Relaxed structures: I4/mmm In(101) on P63/mmc AlTi4N3(0001)

7 cells of In(101) on 9 of AlTi4N3(0001), with [3-1-3] along [11-20]; the film is strained by +2.1% and +1.5% in the plane and −3.0% along its normal. The learned potential PET-MAD placed the film on the substrate, for up to three pairs of terminations. DFT then relaxed up to 6 Å on each side of the interface, with the rest of the substrate held and the rest of the film rigid, and the same atoms of each slab alone.

The strained slab of I4/mmm In(101) alone (In35), relaxed in r2SCAN+rVV10:
35
Lattice="8.9354 0 0 -4.4677 7.7383 0 0 0 24" pbc="T T F"
In 8.231 0.781 6.724
In 5.04 1.886 6.724
In 1.849 2.992 6.724
In -1.343 4.097 6.724
In 4.402 5.203 6.724
In 1.21 6.308 6.724
In -1.981 7.413 6.724
In 1.374 0.983 9.378
In 7.118 2.089 9.378
In 3.927 3.194 9.378
In 0.735 4.3 9.378
In -2.456 5.405 9.378
In 3.288 6.51 9.378
In 0.097 7.616 9.378
In 6.554 0.135 11.994
In 3.362 1.24 11.994
In 0.171 2.346 11.994
In 5.915 3.451 11.994
In 2.724 4.556 11.994
In -0.467 5.662 11.994
In -3.658 6.767 11.994
In 8.459 0.497 14.544
In 5.268 1.602 14.544
In 2.077 2.708 14.544
In -1.115 3.813 14.544
In 4.63 4.919 14.544
In 1.438 6.024 14.544
In -1.753 7.13 14.544
In 1.423 0.869 17.193
In 7.168 1.974 17.193
In 3.976 3.08 17.193
In 0.785 4.185 17.193
In -2.406 5.291 17.193
In 3.338 6.396 17.193
In 0.147 7.502 17.193
